Relaxed point defects in TaCsN2 (I-42d)

Each is one defect in a periodic cell, named by the atoms that it adds and removes. Nearby atoms may have rearranged, and its site needn't be the most stable one. Unless it was free, the lattice is the bulk crystal's, which may come from another functional.

One N vacancy (Cs12N23Ta12, charge -3), loosely relaxed in r2SCAN:
47
Lattice="9.3185 3.1062 -4.4172 -3.1062 9.3185 -4.4172 3.1062 9.3185 4.4172" pbc="T T T"
Ta 6.197 12.729 -8.509
N 6.199 11.066 -7.455
Ta 6.207 15.152 -6.788
Ta 6.215 9.32 -6.638
N 7.827 15.208 -5.664
N 4.619 9.065 -5.565
N 1.553 9.742 -5.609
N 4.647 15.285 -5.566
N 7.772 9.272 -5.463
Ta 3.064 9.364 -4.475
Cs 6.177 18.4 -4.504
Cs 6.276 6.202 -4.402
Cs 6.289 12.406 -4.412
N 9.321 7.463 -3.487
N 2.696 7.757 -3.458
N 9.311 17.179 -3.542
N 2.718 13.965 -3.439
N 3.374 4.676 -3.325
N 3.426 10.848 -3.278
N 9.268 13.939 -3.232
N 3.163 17.082 -3.18
N 9.577 10.684 -3.118
Ta 3.127 6.281 -2.277
Cs 6.262 9.347 -2.29
Ta 3.123 12.48 -2.277
Cs 6.162 3.131 -2.219
Cs -0.033 9.295 -2.231
Cs 6.299 15.531 -2.232
Ta 9.38 12.355 -2.093
Cs 0.049 15.818 -1.989
N 4.725 6.67 -1.27
N 4.714 12.905 -1.254
N 1.628 6.03 -1.106
N 7.739 12.138 -1.078
N 1.66 12.185 -1.064
N 10.824 12.668 -0.859
N 1.573 18.859 -0.852
Cs 3.035 9.333 -0.069
Ta 0.005 12.332 -0.055
Cs 3.025 3.23 0.046
Ta 0.069 6.062 0.048
Ta 6.185 6.269 -0.04
Ta 6.159 12.46 -0.039
Cs 3.103 15.506 0.031
N 5.74 10.891 1.002
Ta 6.106 9.443 2.256
Cs 3.059 12.345 2.257

One N vacancy (Cs12N23Ta12, charge -1, atomic moments summing to 1 μB), loosely relaxed in r2SCAN:
47
Lattice="9.3185 3.1062 -4.4172 -3.1062 9.3185 -4.4172 3.1062 9.3185 4.4172" pbc="T T T"
Ta 6.186 12.672 -8.582
N 6.155 11.063 -7.496
Ta 6.187 15.229 -6.759
Ta 6.205 9.319 -6.659
N 7.802 15.252 -5.677
N 4.619 9.073 -5.587
N 1.552 9.729 -5.56
N 7.756 9.293 -5.49
N 4.658 15.332 -5.547
Ta 3.09 9.359 -4.455
Cs 6.221 6.215 -4.435
Cs 6.279 12.39 -4.381
Cs 6.175 18.534 -4.429
N 9.325 17.182 -3.553
N 9.279 7.502 -3.459
N 2.773 7.764 -3.411
N 2.773 13.956 -3.423
N 3.395 4.67 -3.303
N 3.451 10.853 -3.279
N 9.259 13.956 -3.255
N 9.545 10.719 -3.178
N 3.213 17.068 -3.157
Cs 6.256 9.322 -2.258
Ta 3.129 12.462 -2.255
Cs 6.157 3.129 -2.179
Ta 3.124 6.262 -2.247
Cs -0.009 9.248 -2.225
Cs 6.262 15.528 -2.24
Ta 9.369 12.369 -2.139
N 4.685 6.622 -1.166
N 4.679 12.855 -1.166
N 1.581 6.021 -1.127
N 1.613 12.185 -1.103
N 7.741 12.19 -1.121
N 10.841 12.635 -0.913
N 1.56 18.78 -0.882
Cs 3.072 9.346 -0.073
Ta -0.008 12.347 -0.068
Ta 0.037 6.083 0.024
Ta 6.193 6.263 -0.006
Ta 6.187 12.46 -0.022
Cs 3.113 15.517 0
Cs 3.054 3.215 0.063
N 5.849 10.871 1.025
Cs 3.072 12.374 2.192
Cs 3.124 6.422 2.343
Ta 6.14 9.419 2.272

One N vacancy (Cs12N23Ta12, charge -2, atomic moments summing to 0.5 μB), loosely relaxed in r2SCAN:
47
Lattice="9.3185 3.1062 -4.4172 -3.1062 9.3185 -4.4172 3.1062 9.3185 4.4172" pbc="T T T"
Ta 6.198 12.703 -8.542
N 6.197 11.057 -7.472
Ta 6.208 15.185 -6.761
Ta 6.218 9.321 -6.635
N 7.82 15.219 -5.659
N 4.625 9.077 -5.563
N 1.556 9.738 -5.618
N 4.655 15.313 -5.554
N 7.766 9.29 -5.451
Ta 3.064 9.359 -4.476
Cs 6.171 18.455 -4.495
Cs 6.269 6.234 -4.402
Cs 6.274 12.395 -4.402
N 9.321 7.489 -3.455
N 2.706 7.755 -3.456
N 9.324 17.171 -3.529
N 2.719 13.958 -3.448
N 3.359 4.67 -3.314
N 3.409 10.847 -3.285
N 9.277 13.942 -3.238
N 3.174 17.073 -3.182
N 9.577 10.702 -3.121
Ta 3.119 6.278 -2.271
Cs 6.238 9.351 -2.271
Ta 3.118 12.476 -2.277
Cs 6.166 3.116 -2.215
Cs -0.03 9.252 -2.219
Cs 6.287 15.529 -2.23
Ta 9.38 12.364 -2.101
Cs 0.048 15.764 -2.014
N 4.718 6.651 -1.254
N 4.707 12.88 -1.246
N 1.615 6.038 -1.103
N 1.649 12.193 -1.07
N 7.743 12.165 -1.091
N 10.835 12.658 -0.864
N 1.572 18.818 -0.866
Cs 3.045 9.344 -0.076
Ta 0.008 12.339 -0.052
Cs 3.024 3.233 0.042
Ta 6.181 6.265 -0.036
Ta 6.163 12.46 -0.039
Cs 3.11 15.496 0.015
Ta 0.062 6.076 0.052
N 5.774 10.877 0.998
Ta 6.116 9.429 2.25
Cs 3.084 12.367 2.237

One Cs vacancy (Cs11N24Ta12, charge -1), relaxed in r2SCAN:
47
Lattice="9.3185 3.1062 -4.4172 -3.1062 9.3185 -4.4172 3.1062 9.3185 4.4172" pbc="T T T"
N 6.502 13.986 -7.779
N 5.938 10.856 -7.745
Ta 6.202 9.315 -6.613
Cs 3.503 12.39 -6.334
N 4.624 15.268 -5.579
N 4.642 9.029 -5.502
N 7.777 9.569 -5.53
N 1.538 9.653 -5.516
N 7.75 15.833 -5.511
Cs 6.144 6.185 -4.37
Ta 3.065 9.295 -4.402
Cs 0.063 12.359 -4.44
Cs 6.161 18.642 -4.373
N 3.442 4.662 -3.292
N 2.731 7.754 -3.292
N 9.025 7.756 -3.313
N 3.353 10.854 -3.291
N 9.622 10.857 -3.326
N 2.841 13.995 -3.347
N 9.109 13.98 -3.334
N 3.453 17.087 -3.309
N 9.611 17.093 -3.313
Cs 6.253 9.691 -2.516
Cs 6.208 15.144 -2.513
Ta 3.101 6.21 -2.194
Ta 9.317 6.2 -2.221
Ta 3.126 12.448 -2.222
Ta 9.33 12.419 -2.228
Cs -0.357 9.33 -1.927
N 1.566 5.843 -1.094
N 4.622 6.593 -1.07
N 1.548 12.208 -1.143
N 7.769 12.167 -1.117
N 4.652 12.726 -1.064
N 10.883 12.708 -1.124
N 1.547 18.311 -1.142
Cs 3.135 9.349 -0.11
Ta 0.013 6.182 -0.006
Ta 6.205 6.255 -0.024
Ta 0.011 12.448 -0.012
Ta 6.231 12.434 0.022
Cs 3.157 15.596 -0.005
N 5.905 10.879 1.11
Cs 3.107 6.21 2.196
Ta 6.218 9.32 2.199
Cs 3.077 12.417 2.206
Ta 3.113 9.302 4.391

One Ta vacancy (Cs12N24Ta11, charge -5), loosely relaxed in r2SCAN:
47
Lattice="9.3185 3.1062 -4.4172 -3.1062 9.3185 -4.4172 3.1062 9.3185 4.4172" pbc="T T T"
N 6.834 14.344 -7.513
Ta 6.273 9.122 -6.481
Ta 6.268 15.73 -6.475
N 1.787 9.703 -5.654
N 7.861 9.764 -5.505
N 4.644 15.071 -5.542
N 4.765 8.82 -5.233
N 7.674 16.318 -5.208
Cs 6.259 6.203 -4.402
Ta 3.129 9.308 -4.357
Cs 6.154 12.401 -4.402
Cs 0.191 12.514 -4.422
Ta 9.256 15.567 -4.395
N 8.741 13.902 -3.586
N 3.481 4.755 -3.486
N 3.581 17.08 -3.486
N 8.844 7.884 -3.251
N 9.788 10.841 -3.336
N 2.776 13.999 -3.326
N 8.949 19.748 -3.263
N 2.619 7.794 -3.233
N 3.459 10.857 -3.23
N 9.839 16.766 -3.007
Cs -0.588 9.177 -2.752
Cs 7.006 3.177 -2.733
Ta 9.137 12.421 -2.354
Ta 3.097 6.199 -2.252
Ta 3.277 18.645 -2.314
Cs 6.193 9.288 -2.192
Ta 3.036 12.453 -2.214
Cs 6.154 15.593 -2.197
N 7.472 12.025 -1.366
N 4.679 6.576 -1.204
N 1.411 12.151 -1.233
N 10.452 12.861 -1.163
N 1.895 18.319 -1.184
N 1.603 5.727 -1.125
N 4.499 12.827 -1.029
Cs 2.807 9.367 -0.235
Ta 6.221 6.195 -0.07
Ta 6.137 12.452 -0.056
Ta 0.057 6.205 -0.004
Cs 9.285 9.508 -0.01
Cs 3.041 15.207 0.243
N 5.881 10.926 1.057
Cs 3.108 6.94 2.679
Cs 3.29 11.619 2.839

One Ta vacancy (Cs12N24Ta11, charge -4, atomic moments summing to 0.7 μB), loosely relaxed in r2SCAN:
47
Lattice="9.3185 3.1062 -4.4172 -3.1062 9.3185 -4.4172 3.1062 9.3185 4.4172" pbc="T T T"
N 6.816 14.349 -7.545
Ta 6.275 9.134 -6.472
Ta 6.264 15.732 -6.48
N 1.784 9.694 -5.661
N 7.863 9.763 -5.501
N 4.657 15.087 -5.532
N 4.769 8.827 -5.241
N 7.681 16.299 -5.229
Cs 6.251 6.19 -4.413
Ta 3.128 9.309 -4.362
Cs 6.139 12.416 -4.381
Cs 0.219 12.515 -4.447
Ta 9.262 15.567 -4.396
N 8.765 13.905 -3.567
N 3.476 4.756 -3.493
N 3.56 17.082 -3.481
N 8.851 7.882 -3.258
N 9.785 10.841 -3.334
N 2.778 14.005 -3.326
N 2.623 7.798 -3.233
N 3.447 10.861 -3.241
N 8.949 19.786 -3.245
N 9.817 16.796 -3.023
Cs 6.943 3.183 -2.687
Cs -0.567 9.192 -2.747
Ta 3.099 6.199 -2.256
Ta 9.132 12.416 -2.346
Ta 3.274 18.644 -2.316
Cs 6.189 9.286 -2.183
Ta 3.035 12.453 -2.217
Cs 6.146 15.594 -2.19
N 7.471 12.017 -1.365
N 4.683 6.568 -1.211
N 1.412 12.16 -1.228
N 1.885 18.305 -1.182
N 1.608 5.729 -1.12
N 10.445 12.839 -1.14
N 4.502 12.82 -1.035
Cs 2.821 9.375 -0.237
Ta 6.216 6.194 -0.071
Ta 6.135 12.449 -0.055
Ta 0.073 6.204 -0.006
Cs 9.3 9.487 0.005
Cs 3.059 15.211 0.25
N 5.877 10.927 1.066
Cs 3.139 6.896 2.644
Cs 3.285 11.61 2.818

One interstitial N atom (Cs12N25Ta12, charge +1), loosely relaxed in r2SCAN:
49
Lattice="9.3185 3.1062 -4.4172 -3.1062 9.3185 -4.4172 3.1062 9.3185 4.4172" pbc="T T T"
N 6.635 14.063 -7.851
N 5.904 10.958 -7.701
Ta 6.356 15.568 -6.699
Ta 6.196 9.39 -6.613
N 8.016 15.777 -5.747
N 4.666 9.182 -5.47
N 1.541 9.575 -5.48
N 7.786 9.622 -5.529
N 5.118 15.525 -4.937
Cs 6.292 6.252 -4.513
Ta 3.103 9.378 -4.363
Cs 0.122 12.465 -4.449
Ta 9.348 15.531 -4.364
Cs 6.257 18.59 -4.412
Cs 6.243 12.366 -4.324
Ta 3.074 15.492 -4.292
N 3.485 4.72 -3.37
N 9.639 10.968 -3.413
N 3.34 17.153 -3.381
N 3.297 10.955 -3.271
N 9.466 17.145 -3.315
N 2.927 7.815 -3.246
N 9.108 7.837 -3.246
N 8.886 14.046 -3.214
N 2.737 14.082 -3.08
Cs 6.194 2.979 -2.302
Ta 3.151 6.219 -2.205
Cs 6.173 9.295 -2.164
Cs 0.017 9.423 -2.182
Ta 9.328 12.451 -2.209
Ta 3.129 12.454 -2.074
Cs 6.229 15.61 -2.004
N 7.519 5.66 -1.508
N 1.553 5.927 -1.158
N 4.792 12.715 -1.154
N 10.909 12.779 -1.149
N 1.552 18.28 -1.125
N 4.661 6.458 -1.007
N 7.86 12.017 -1.034
N 1.736 12.105 -0.798
Ta 0.032 6.261 -0.029
Ta 6.293 12.428 0.018
Cs 3.125 9.266 0.057
Cs 3.06 15.598 0.09
N 5.932 10.96 1.216
Cs 3.068 6.22 2.238
Ta 6.21 9.345 2.226
Cs 3.199 12.452 2.184
Ta 3.128 9.353 4.387

One interstitial N atom (Cs12N25Ta12, charge +3), loosely relaxed in r2SCAN:
49
Lattice="9.3185 3.1062 -4.4172 -3.1062 9.3185 -4.4172 3.1062 9.3185 4.4172" pbc="T T T"
N 6.748 14.032 -8.048
N 5.881 10.923 -7.818
Ta 6.176 9.45 -6.628
N 7.816 9.767 -5.662
N 4.654 9.36 -5.474
N 5.055 15.279 -5.429
N 7.368 15.732 -5.358
N 1.441 9.516 -5.338
N 6.189 15.505 -4.707
Cs 6.127 6.323 -4.586
Ta 3.229 15.518 -4.359
Ta 3.097 9.376 -4.341
Ta 9.212 15.583 -4.313
Cs 6.186 12.308 -4.234
N 9.005 7.708 -3.6
N 3.564 17.081 -3.367
N 3.099 7.742 -3.324
N 9.507 10.87 -3.272
N 9.018 14.019 -3.29
N 3.373 4.635 -3.226
N 3.002 14.014 -3.241
N 9.424 17.1 -3.213
N 3.251 10.877 -3.144
Ta 9.376 6.19 -2.635
Cs 6.297 3.123 -2.296
Ta 3.221 6.23 -2.171
Cs 0.055 9.397 -2.205
Ta 9.265 12.435 -2.18
Ta 3.122 18.559 -2.186
Cs 6.145 9.303 -2.118
Ta 3.035 12.453 -2.079
Cs 6.023 15.508 -1.747
N 1.444 18.098 -1.35
N 1.609 6.157 -1.106
N 4.847 6.425 -1.086
N 7.698 12.19 -1.099
N 1.34 12.348 -1.12
N 10.838 12.751 -1.118
N 4.52 12.623 -0.884
Cs 3.334 3.12 -0.173
Ta -0.006 6.327 -0.101
Cs 9.274 9.41 0.039
Cs 3.06 9.344 0.056
Ta 6.185 12.398 0.088
Cs 2.984 15.57 0.135
N 6.028 10.854 1.216
Cs 3.109 6.145 2.128
Cs 3.149 12.445 2.168
Ta 3.133 9.27 4.246

One interstitial N atom (Cs12N25Ta12, charge -1), relaxed in r2SCAN:
49
Lattice="9.3185 3.1062 -4.4172 -3.1062 9.3185 -4.4172 3.1062 9.3185 4.4172" pbc="T T T"
N 5.885 11.085 -7.525
Ta 6.151 9.361 -6.699
N 7.907 15.696 -5.866
N 7.839 9.357 -5.749
N 4.688 9.03 -5.461
N 1.597 9.637 -5.544
N 4.751 15.404 -5.328
Cs 6.016 12.425 -4.484
Ta 9.213 3.177 -4.424
Ta 3.102 9.282 -4.389
Ta 9.266 15.556 -4.442
Cs 6.258 6.303 -4.29
Ta 3.095 15.526 -4.347
N 8.366 13.876 -3.653
N 9.274 17.361 -3.686
N 9.501 11.063 -3.648
N 9.178 4.884 -3.514
N 2.791 13.89 -3.353
N 3.458 4.614 -3.316
N 2.777 7.695 -3.331
N 3.358 10.789 -3.205
N 8.994 8.02 -3.131
N 3.206 17.018 -3.134
N 9.358 14.547 -2.622
Ta 9.236 12.517 -2.351
Cs 6.136 3.144 -2.172
Ta 3.139 6.164 -2.206
Ta 9.27 6.33 -2.23
Cs -0.129 9.371 -2.192
Cs 6.216 9.364 -2.2
Ta 3.097 12.393 -2.164
Cs 6.302 15.515 -2.155
Ta 3.083 18.666 -2.14
N 10.896 12.403 -1.277
N 4.721 6.504 -1.146
N 7.785 12.058 -1.149
N 4.68 12.726 -1.114
N 1.636 5.831 -1.041
N 1.604 12.134 -0.96
N 1.595 18.535 -0.929
Ta -0.001 6.244 -0.08
Cs 3.043 3.095 0.038
Cs 3.111 9.243 -0.026
Cs 9.27 9.377 0.039
Ta 6.244 12.394 -0.027
Cs 3.084 15.532 -0.016
N 5.934 10.833 1.064
Cs 3.041 12.389 2.148
Cs 2.992 6.271 2.209

One interstitial N atom (Cs12N25Ta12, charge -3), loosely relaxed in r2SCAN:
49
Lattice="9.3185 3.1062 -4.4172 -3.1062 9.3185 -4.4172 3.1062 9.3185 4.4172" pbc="T T T"
Ta 6.236 12.432 -8.733
N 6.026 10.845 -7.621
N 6.422 13.952 -7.583
Ta 6.138 9.213 -6.562
Cs 3.124 12.363 -6.504
Ta 6.466 15.466 -6.34
N 7.847 9.178 -5.68
N 1.658 9.666 -5.543
N 4.732 9.09 -5.224
N 7.126 14.765 -4.61
Ta 8.954 15.57 -4.621
Ta 9.323 9.148 -4.38
Ta 3.065 9.29 -4.268
Cs 6.442 6.144 -4.171
Cs 6.104 12.208 -4.195
N 2.888 13.883 -3.486
N 9.541 13.864 -3.485
N 9.481 10.806 -3.351
N 3.509 4.656 -3.257
N 9.049 17.024 -3.311
N 2.59 7.717 -3.239
N 8.983 7.761 -3.179
N 3.28 10.77 -3.07
N 3.322 17.027 -3.101
Ta 9.381 12.436 -2.287
Ta 3.164 18.694 -2.173
Ta 3.101 6.191 -2.144
Cs 6.361 9.248 -2.099
Ta 3.047 12.475 -2.146
Cs -0.132 9.313 -1.953
Cs 6.229 15.612 -2.017
N -1.049 13.236 -1.888
N 7.662 12.402 -1.318
N 7.668 6.31 -1.158
N 4.631 6.661 -1.08
N 1.664 5.745 -0.956
N 1.534 12.319 -1.045
N 10.878 12.583 -1.014
N 4.571 12.809 -0.954
N 1.628 18.545 -0.995
Cs 3.003 3.036 -0.057
Cs 9.482 9.334 -0.149
Cs 3.126 9.421 -0.107
Ta 6.21 6.274 0.017
Ta 6.234 12.495 -0.028
Cs 3 15.627 0.052
N 6.092 10.826 0.971
Cs 3.216 6.427 2.011
Cs 2.793 12.411 1.982

One interstitial N atom (Cs12N25Ta12, charge +2, atomic moments summing to 0.7 μB), loosely relaxed in r2SCAN:
49
Lattice="9.3185 3.1062 -4.4172 -3.1062 9.3185 -4.4172 3.1062 9.3185 4.4172" pbc="T T T"
N 6.007 10.911 -7.824
Ta 6.177 9.447 -6.6
N 7.808 9.723 -5.604
N 4.626 9.459 -5.471
N 4.988 15.137 -5.535
N 7.389 15.717 -5.373
N 1.411 9.417 -5.337
N 6.159 15.352 -4.686
Cs 6.146 6.302 -4.544
Ta 3.277 15.524 -4.402
Ta 3.069 9.411 -4.333
Ta 9.177 15.584 -4.312
Cs 6.144 12.321 -4.196
N -2.494 10.908 -3.662
N 9.039 7.681 -3.577
N 3.594 17.161 -3.503
N 3.317 4.689 -3.26
N 3.159 7.811 -3.265
N 9.106 13.978 -3.328
N 9.507 10.827 -3.202
N 3.125 10.95 -3.184
N 3.036 14.117 -3.154
N 9.341 17.066 -3.134
Ta 9.395 6.142 -2.597
Cs 6.325 3.081 -2.359
Ta 3.218 6.257 -2.158
Cs 0.004 9.411 -2.164
Ta 9.275 12.432 -2.162
Ta 3.122 18.557 -2.241
Cs 6.138 9.302 -2.114
Ta 3.005 12.511 -2.076
Cs 6.024 15.568 -1.756
N 1.622 6.188 -1.076
N 4.858 6.354 -1.092
N 7.671 12.248 -1.124
N 1.317 12.457 -1.11
N 10.804 12.735 -1.033
N 4.497 12.574 -0.876
Cs 3.354 3.093 -0.203
Ta 0.003 6.296 -0.056
Cs 9.347 9.315 -0.025
Cs 3.032 9.36 0.036
Ta 6.174 12.429 0.083
Cs 2.961 15.592 0.157
N 6.081 10.911 1.254
Cs 3.143 6.121 2.079
Cs 3.131 12.479 2.199
N 4.514 8.786 2.955
Ta 3.169 9.274 4.231

One interstitial N atom (Cs12N25Ta12, charge -2, atomic moments summing to 0.7 μB), loosely relaxed in r2SCAN:
49
Lattice="9.3185 3.1062 -4.4172 -3.1062 9.3185 -4.4172 3.1062 9.3185 4.4172" pbc="T T T"
N 6.576 13.986 -7.774
N 6.046 10.852 -7.665
Cs 3.138 12.33 -6.588
Ta 6.137 9.288 -6.514
Ta 6.33 15.444 -6.502
N 8.044 16.46 -6.008
N 7.827 9.361 -5.604
N 1.577 9.665 -5.48
N 4.692 9.272 -5.222
N 7.233 14.762 -4.797
Cs 6.403 18.62 -4.551
Ta 9.07 15.589 -4.475
Ta 9.336 9.181 -4.391
Ta -3.045 9.294 -4.401
Cs -0.04 12.373 -4.4
Cs 6.298 6.151 -4.311
Ta 3.029 9.339 -4.242
Cs 6.03 12.31 -4.148
N 2.914 13.908 -3.439
N 9.486 13.892 -3.416
N 2.695 7.691 -3.283
N 8.97 7.705 -3.273
N 9.559 10.792 -3.313
N 3.524 17.044 -3.27
N 3.545 4.627 -3.241
N 9.105 16.985 -3.114
N 3.176 10.783 -2.981
Ta 9.377 12.41 -2.253
Ta 3.12 6.171 -2.153
Ta 3.181 18.636 -2.234
Cs 6.344 9.249 -2.125
Ta 3.042 12.513 -2.102
Cs 6.214 15.616 -2.027
Cs -0.19 9.33 -1.927
N 7.608 5.999 -1.323
N 7.666 12.333 -1.296
N 1.577 18.367 -1.179
N 1.617 5.751 -1.035
N 4.606 6.628 -1.014
N 1.493 12.508 -1.016
N 10.862 12.585 -0.998
N 4.587 12.829 -0.951
Cs 3.089 9.399 -0.063
Ta 6.239 6.225 -0.034
Ta 6.236 12.473 -0.012
Cs 3.023 15.629 0.133
N 6.051 10.815 0.982
Cs 3.273 6.342 2.029
Cs 2.919 12.387 2.116

N in place of one Cs atom (Cs11N25Ta12, charge -2, atomic moments summing to 1.3 μB), loosely relaxed in r2SCAN:
48
Lattice="9.3185 3.1062 -4.4172 -3.1062 9.3185 -4.4172 3.1062 9.3185 4.4172" pbc="T T T"
N 5.984 10.882 -7.73
Ta 6.115 9.336 -6.584
Cs 3.655 12.364 -6.173
N 7.8 9.36 -5.647
N 7.743 15.607 -5.608
N 4.617 9.198 -5.367
N 1.469 9.605 -5.383
Cs 6.127 6.175 -4.443
Cs 0.118 12.303 -4.395
N 6.355 12.357 -4.38
Ta 9.289 15.588 -4.44
Ta 3.015 9.326 -4.281
N 9.479 4.704 -3.558
N 9.569 10.85 -3.481
N 3.577 17.16 -3.362
N 3.595 4.704 -3.279
N 9.076 7.79 -3.276
N 9.315 14.016 -3.334
N 3.014 14.066 -3.306
N 9.21 17.113 -3.298
N 2.767 7.766 -3.179
N 3.193 10.877 -3.137
Cs 6.238 14.875 -2.719
Cs 6.259 9.906 -2.644
Ta 9.273 6.161 -2.304
Ta 9.315 12.376 -2.321
Ta 3.139 18.636 -2.206
Ta 3.136 6.187 -2.138
Ta 3.163 12.539 -2.139
Cs -0.67 9.321 -1.788
N 7.65 5.994 -1.28
N 10.898 12.472 -1.256
N 1.534 18.232 -1.222
N 1.57 5.699 -1.144
N 7.81 12.184 -1.109
N 1.591 12.554 -1.046
N 4.697 12.724 -0.97
N 4.53 6.6 -0.873
Cs 3.106 9.377 -0.153
Ta 0.022 6.121 -0.081
Ta 6.234 6.314 -0.019
Cs 9.292 9.301 -0.004
Ta 6.317 12.463 0.078
Cs 3.185 15.668 0.056
N 5.987 10.943 1.213
Cs 3.096 6.178 2.143
Cs 3.047 12.378 2.151
Ta 3.1 9.251 4.305

N in place of one Cs atom (Cs11N25Ta12, charge -3, atomic moments summing to 0.7 μB), loosely relaxed in r2SCAN:
48
Lattice="9.3185 3.1062 -4.4172 -3.1062 9.3185 -4.4172 3.1062 9.3185 4.4172" pbc="T T T"
N 5.984 10.84 -7.788
Ta 6.099 9.348 -6.56
Cs 3.841 12.39 -6.054
N 7.818 9.239 -5.679
N 7.796 15.633 -5.654
N 4.578 9.192 -5.364
N 1.426 9.567 -5.332
Cs 6.139 6.194 -4.454
N 6.381 12.29 -4.526
Ta 9.294 15.61 -4.429
Ta 2.994 9.331 -4.256
Cs 0.138 12.286 -4.348
N 9.436 4.697 -3.581
N 9.58 10.817 -3.493
N 3.57 17.198 -3.368
N 3.626 4.742 -3.312
N 9.121 7.748 -3.297
N 9.343 14.021 -3.342
N 3.044 14.094 -3.285
N 9.141 17.122 -3.273
N 2.779 7.788 -3.128
N 3.155 10.906 -3.128
Cs 6.252 14.746 -2.834
Cs 6.268 10.025 -2.734
Ta 9.305 12.358 -2.352
Ta 9.285 6.137 -2.297
Ta 3.125 18.653 -2.198
Ta 3.147 6.184 -2.131
Ta 3.17 12.566 -2.116
Cs -0.884 9.293 -1.667
N 7.644 6.065 -1.281
N 10.887 12.445 -1.288
N 1.504 18.235 -1.256
N 1.575 5.666 -1.167
N 7.827 12.177 -1.101
N 1.623 12.63 -0.988
N 4.717 12.709 -0.961
N 4.515 6.591 -0.839
Cs 3.072 9.387 -0.181
Ta 0.028 6.085 -0.098
Ta 6.236 6.341 -0.009
Cs 9.281 9.294 0.01
Ta 6.34 12.477 0.085
Cs 3.183 15.712 0.091
N 6.007 10.988 1.262
Cs 3.078 6.183 2.148
Cs 3.056 12.363 2.153
Ta 3.08 9.238 4.286

Ta in place of one N atom (Cs12N23Ta13, charge -2), loosely relaxed in r2SCAN:
48
Lattice="9.3185 3.1062 -4.4172 -3.1062 9.3185 -4.4172 3.1062 9.3185 4.4172" pbc="T T T"
Ta 6.197 9.17 -6.573
Ta 6.348 15.751 -6.555
N 7.794 9.738 -5.633
N 4.719 15.238 -5.554
N 1.653 9.512 -5.49
N 4.77 8.808 -5.304
N 7.734 16.384 -5.347
Cs 6.169 12.437 -4.564
Cs 0.397 12.55 -4.452
Ta 9.255 15.595 -4.461
Ta 3.201 15.56 -4.414
Cs 6.289 6.139 -4.331
Ta 3.171 9.286 -4.328
Ta -1.909 10.789 -3.843
N 8.819 13.941 -3.542
N 3.451 4.766 -3.416
N 9.615 10.918 -3.398
N 8.878 7.896 -3.309
N 3.461 10.921 -3.336
N 3.371 17.171 -3.346
N 8.683 19.85 -3.348
N 3.021 14.058 -3.214
N 2.799 7.873 -3.074
N 9.788 16.874 -3.114
Cs 6.308 3.102 -2.281
Cs 6.223 9.343 -2.257
Ta 9.196 12.467 -2.333
Ta 3.125 6.209 -2.164
Ta 3.114 12.44 -2.176
Cs 6.214 15.543 -2.215
Cs 0.084 9.252 -2.089
Ta 3.138 18.662 -2.122
N 1.432 12.217 -1.269
N 7.618 12.136 -1.24
N 10.705 12.799 -1.205
N 1.58 5.82 -1.086
N 1.513 18.288 -1.097
N 4.677 6.409 -1.037
N 4.519 12.636 -0.878
Ta 12.186 12.004 -0.18
Ta -0.023 6.239 -0.056
Cs 9.136 9.403 -0.063
Ta 6.2 12.452 0.033
Cs 3.197 9.396 0.053
Cs 3.08 15.437 0.107
N 6.06 10.959 1.248
Cs 3.091 6.175 2.053
Cs 3.175 12.303 2.526
